Relaxed structures: P-31m SrSb2O6(10-11) on P42/mnm TiO2(101)

2 cells of SrSb2O6(10-11) on 3 of TiO2(101), with [1-210] along [10-1]; the film is strained by +3.2% and −2.2% in the plane and −0.5% along its normal. The learned potential PET-MAD placed the film on the substrate, for up to three pairs of terminations. DFT then relaxed up to 6 Å on each side of the interface, with the rest of the substrate held and the rest of the film rigid, and the same atoms of each slab alone.

The interface (168 O, 24 Sb, 12 Sr and 48 Ti atoms), relaxed in r2SCAN+rVV10:
252
Lattice="0 5.4581 0 -13.7624 0 0 0 0 53.76" pbc="T T F"
O -12.801 1.795 7.013
O -8.214 1.795 7.013
O -3.626 1.795 7.013
O -12.432 4.523 7.014
O -7.845 4.523 7.014
O -3.257 4.523 7.014
Ti -13.534 0.342 7.818
Ti -8.947 0.342 7.818
Ti -4.359 0.342 7.818
Ti -11.697 3.07 7.818
Ti -7.109 3.07 7.818
Ti -2.522 3.07 7.818
O -10.566 1.435 8.458
O -5.978 1.435 8.458
O -1.391 1.435 8.458
O -10.079 4.165 8.459
O -5.492 4.165 8.459
O -0.904 4.165 8.459
O -12.839 0.213 9.491
O -8.252 0.213 9.491
O -3.664 0.213 9.491
O -12.393 2.943 9.491
O -7.805 2.943 9.491
O -3.218 2.943 9.491
Ti -11.362 1.361 10.171
Ti -6.774 1.361 10.171
Ti -2.187 1.361 10.171
Ti -9.282 4.089 10.169
Ti -4.694 4.089 10.169
Ti -0.107 4.089 10.169
O -10.088 2.569 10.96
O -5.501 2.569 10.96
O -0.913 2.569 10.96
O -10.556 5.298 10.96
O -5.969 5.298 10.96
O -1.381 5.298 10.96
O -12.358 1.347 11.928
O -7.771 1.347 11.928
O -3.183 1.347 11.928
O -12.872 4.076 11.93
O -8.284 4.076 11.93
O -3.697 4.076 11.93
Ti -9.175 2.554 12.696
Ti -4.588 2.554 12.696
Ti 0 2.554 12.696
Ti -11.469 5.283 12.696
Ti -6.881 5.283 12.696
Ti -2.294 5.283 12.696
O -10.073 0.998 13.453
O -5.485 0.998 13.453
O -0.898 0.998 13.453
O -10.571 3.727 13.453
O -5.983 3.727 13.453
O -1.396 3.727 13.453
O -12.864 2.507 14.426
O -8.277 2.507 14.426
O -3.689 2.507 14.426
O -12.367 5.237 14.426
O -7.779 5.237 14.426
O -3.192 5.237 14.426
Ti -9.175 0.952 15.182
Ti -4.588 0.952 15.182
Ti 0 0.952 15.182
Ti -11.469 3.681 15.182
Ti -6.881 3.681 15.182
Ti -2.294 3.681 15.182
O -10.571 2.125 15.938
O -5.983 2.125 15.938
O -1.396 2.125 15.938
O -10.073 4.854 15.938
O -5.485 4.854 15.938
O -0.898 4.854 15.938
O -12.864 0.905 16.912
O -8.277 0.905 16.912
O -3.689 0.905 16.912
O -12.367 3.634 16.912
O -7.779 3.634 16.912
O -3.192 3.634 16.912
Ti -11.469 2.078 17.668
Ti -6.881 2.078 17.668
Ti -2.294 2.078 17.668
Ti -9.175 4.807 17.668
Ti -4.588 4.807 17.668
Ti 0 4.807 17.668
O -10.571 0.522 18.424
O -5.983 0.522 18.424
O -1.396 0.522 18.424
O -10.073 3.251 18.424
O -5.485 3.251 18.424
O -0.898 3.251 18.424
O -12.367 2.032 19.397
O -7.779 2.032 19.397
O -3.192 2.032 19.397
O -12.864 4.761 19.397
O -8.277 4.761 19.397
O -3.689 4.761 19.397
Ti -11.469 0.476 20.154
Ti -6.881 0.476 20.154
Ti -2.294 0.476 20.154
Ti -9.175 3.205 20.154
Ti -4.588 3.205 20.154
Ti 0 3.205 20.154
O -10.055 1.646 20.908
O -0.876 1.649 20.936
O -5.474 1.663 20.881
O -10.634 4.357 20.891
O -5.98 4.378 20.906
O -1.378 4.395 20.93
O -12.373 0.447 21.935
O -7.721 0.46 21.877
O -3.178 0.454 21.877
O -12.888 3.166 21.93
O -8.28 3.204 21.865
O -3.694 3.201 21.884
Ti -9.023 1.633 22.578
Ti -2.313 4.43 22.627
Ti -13.76 1.556 22.725
Ti -4.569 1.702 22.674
Ti -11.585 4.308 22.667
Ti -6.822 4.252 22.668
O -9.979 5.428 23.154
O -1.456 2.753 23.325
O -5.47 0.016 23.375
O -10.579 2.736 23.389
O -6.01 2.735 23.373
O -0.896 0.051 23.489
O -3.77 1.623 24.33
O -8.264 1.503 24.352
O -7.714 4.259 24.367
O -3.174 4.327 24.36
O -12.955 1.648 24.52
O -12.298 4.38 24.475
Ti -9.218 5.359 24.764
Ti -2.222 2.778 24.982
Ti -4.716 5.391 25.033
Ti -11.279 2.476 25.068
Ti -0.008 5.323 25.29
Ti -6.786 2.703 25.369
O -10.585 0.939 25.486
O -0.814 3.738 25.691
O -9.93 3.881 25.784
O -5.496 3.943 25.819
O -5.87 1.17 25.898
O -1.836 1.165 25.886
O -7.744 2.834 26.986
O -0.054 0.159 27.229
O -3.04 4.429 27.174
O -10.813 2.246 27.459
Sb -9.399 3.634 27.662
Sb -1.957 0.599 27.754
O -3.728 1.623 28.035
O -8.57 5.406 28.145
O -10.979 4.728 28.201
Sr -6.143 0.745 28.329
Sr -13.066 3.479 28.432
O -1.401 2.285 28.668
Sb -3.1 3.346 28.849
Sb -10.23 0.937 28.864
O -4.933 4.054 29.313
O -9.141 2.563 29.35
O -1.996 4.968 29.43
O -12.004 1.496 29.538
O -10.123 0.202 30.736
O -6.055 1.766 30.666
O -12.905 4.499 30.699
O -3.269 2.759 30.762
Sb -5.079 3.441 31.224
Sb -11.98 0.735 31.315
O -6.758 4.51 31.482
O -13.663 1.754 31.642
Sr -2.111 0.69 31.78
Sr -9.029 3.476 31.784
O -4.373 5.124 32.069
O -11.245 2.415 32.152
Sb -6.041 0.723 32.378
Sb -12.922 3.452 32.378
O -7.865 1.384 32.836
O -0.984 4.113 32.836
O -5.088 2.405 32.956
O -11.969 5.134 32.956
O -2.077 1.766 34.136
O -8.958 4.495 34.136
O -6.182 0.06 34.256
O -13.063 2.789 34.256
Sb -8.006 0.72 34.714
Sb -1.125 3.449 34.714
O -9.68 1.766 34.999
O -2.798 4.495 34.999
Sr -11.921 0.72 35.276
Sr -5.04 3.449 35.276
O -7.279 2.405 35.556
O -0.397 5.134 35.556
Sb -2.07 0.723 35.837
Sb -8.952 3.452 35.837
O -3.894 1.384 36.295
O -10.776 4.113 36.295
O -1.117 2.405 36.415
O -7.998 5.134 36.415
O -11.868 1.766 37.595
O -4.987 4.495 37.595
O -2.211 0.06 37.715
O -9.092 2.789 37.715
Sb -4.035 0.72 38.173
Sb -10.916 3.449 38.173
O -5.708 1.766 38.458
O -12.59 4.495 38.458
Sr -7.95 0.72 38.735
Sr -1.069 3.449 38.735
O -3.308 2.405 39.014
O -10.189 5.134 39.014
Sb -11.862 0.723 39.296
Sb -4.981 3.452 39.296
O -13.686 1.384 39.754
O -6.805 4.113 39.754
O -10.909 2.405 39.874
O -4.027 5.134 39.874
O -7.897 1.766 41.054
O -1.016 4.495 41.054
O -12.002 0.06 41.174
O -5.121 2.789 41.174
Sb -0.064 0.72 41.632
Sb -6.945 3.449 41.632
O -1.738 1.766 41.916
O -8.619 4.495 41.916
Sr -3.969 0.7 42.141
Sr -10.85 3.429 42.141
O -13.105 2.408 42.464
O -6.223 5.137 42.464
Sb -7.9 0.721 42.767
Sb -1.019 3.45 42.767
O -9.706 1.419 43.247
O -2.824 4.148 43.247
O -6.959 2.414 43.347
O -0.078 5.143 43.347
O -3.951 1.792 44.366
O -10.833 4.521 44.366
O -8.031 0.061 44.649
O -1.15 2.79 44.649
Sb -9.876 0.699 45.115
Sb -2.995 3.428 45.115
O -11.606 1.696 45.351
O -4.725 4.425 45.351
Sr -0.044 0.562 45.69
Sr -6.925 3.291 45.69
Sb -4.102 0.766 46.031
O -9.287 2.407 46.025
Sb -10.983 3.495 46.031
O -2.405 5.136 46.025
O -5.762 1.272 46.701
O -3 2.29 46.722
O -12.644 4.001 46.701
O -9.881 5.019 46.722

The strained slab of P-31m SrSb2O6(10-11) alone (72 O, 24 Sb and 12 Sr atoms), relaxed in r2SCAN+rVV10:
108
Lattice="0 5.4581 0 -13.7624 0 0 0 0 33.6" pbc="T T F"
O -0.369 0.175 7.124
O -9.995 1.875 7.105
O -7.252 2.904 7.123
O -3.113 4.603 7.105
Sb -2.024 0.673 7.797
O -3.713 1.762 7.788
Sb -8.906 3.402 7.797
O -10.595 4.492 7.788
Sr -6.078 0.874 8.118
Sr -12.959 3.602 8.118
O -1.4 2.47 8.48
O -8.281 5.2 8.479
Sb -10.005 0.736 8.704
Sb -3.124 3.465 8.705
O -11.852 1.366 9.161
O -4.971 4.095 9.161
O -9.054 2.377 9.458
O -2.173 5.106 9.458
O -6.041 1.754 10.466
O -12.922 4.483 10.466
O -10.181 0.02 10.565
O -3.3 2.749 10.565
Sb -11.984 0.718 11.042
Sb -5.103 3.448 11.042
O -13.654 1.763 11.344
O -6.773 4.492 11.344
Sr -2.152 0.743 11.676
Sr -9.034 3.472 11.676
O -11.263 2.39 11.901
O -4.382 5.119 11.901
Sb -6.05 0.72 12.175
Sb -12.931 3.45 12.175
O -7.874 1.381 12.633
O -0.993 4.111 12.633
O -5.096 2.402 12.753
O -11.978 5.132 12.753
O -2.085 1.764 13.933
O -8.966 4.493 13.933
O -6.19 0.057 14.053
O -13.072 2.786 14.053
Sb -8.014 0.717 14.511
Sb -1.133 3.446 14.511
O -9.688 1.763 14.795
O -2.807 4.492 14.795
Sr -11.93 0.717 15.072
Sr -5.048 3.446 15.072
O -7.287 2.402 15.352
O -0.406 5.131 15.352
Sb -2.079 0.72 15.633
Sb -8.96 3.45 15.633
O -3.903 1.381 16.091
O -10.784 4.111 16.091
O -1.125 2.402 16.212
O -8.007 5.132 16.212
O -11.877 1.764 17.392
O -4.995 4.493 17.392
O -2.219 0.057 17.512
O -9.101 2.786 17.512
Sb -4.043 0.717 17.969
Sb -10.924 3.446 17.969
O -5.717 1.763 18.254
O -12.598 4.492 18.254
Sr -7.959 0.717 18.531
Sr -1.077 3.446 18.531
O -3.316 2.402 18.811
O -10.197 5.131 18.811
Sb -11.87 0.72 19.092
Sb -4.989 3.45 19.092
O -13.694 1.381 19.55
O -6.813 4.111 19.55
O -10.917 2.402 19.671
O -4.036 5.132 19.671
O -7.906 1.764 20.851
O -1.024 4.493 20.851
O -12.011 0.057 20.971
O -5.13 2.786 20.971
Sb -0.072 0.717 21.428
Sb -6.954 3.446 21.428
O -1.746 1.763 21.713
O -8.627 4.492 21.713
Sr -3.977 0.697 21.937
Sr -10.858 3.426 21.937
O -13.113 2.405 22.261
O -6.232 5.135 22.261
Sb -7.908 0.719 22.564
Sb -1.027 3.447 22.564
O -9.714 1.416 23.044
O -2.833 4.145 23.044
O -6.967 2.412 23.143
O -0.086 5.141 23.143
O -3.96 1.79 24.162
O -10.841 4.519 24.162
O -8.04 0.058 24.446
O -1.159 2.787 24.446
Sb -9.885 0.696 24.912
Sb -3.003 3.425 24.912
O -11.615 1.693 25.148
O -4.734 4.422 25.148
Sr -0.052 0.559 25.486
Sr -6.934 3.288 25.486
Sb -4.11 0.763 25.828
O -9.295 2.404 25.822
Sb -10.991 3.492 25.828
O -2.414 5.133 25.822
O -5.771 1.269 26.498
O -3.009 2.287 26.519
O -12.652 3.998 26.498
O -9.89 5.016 26.519
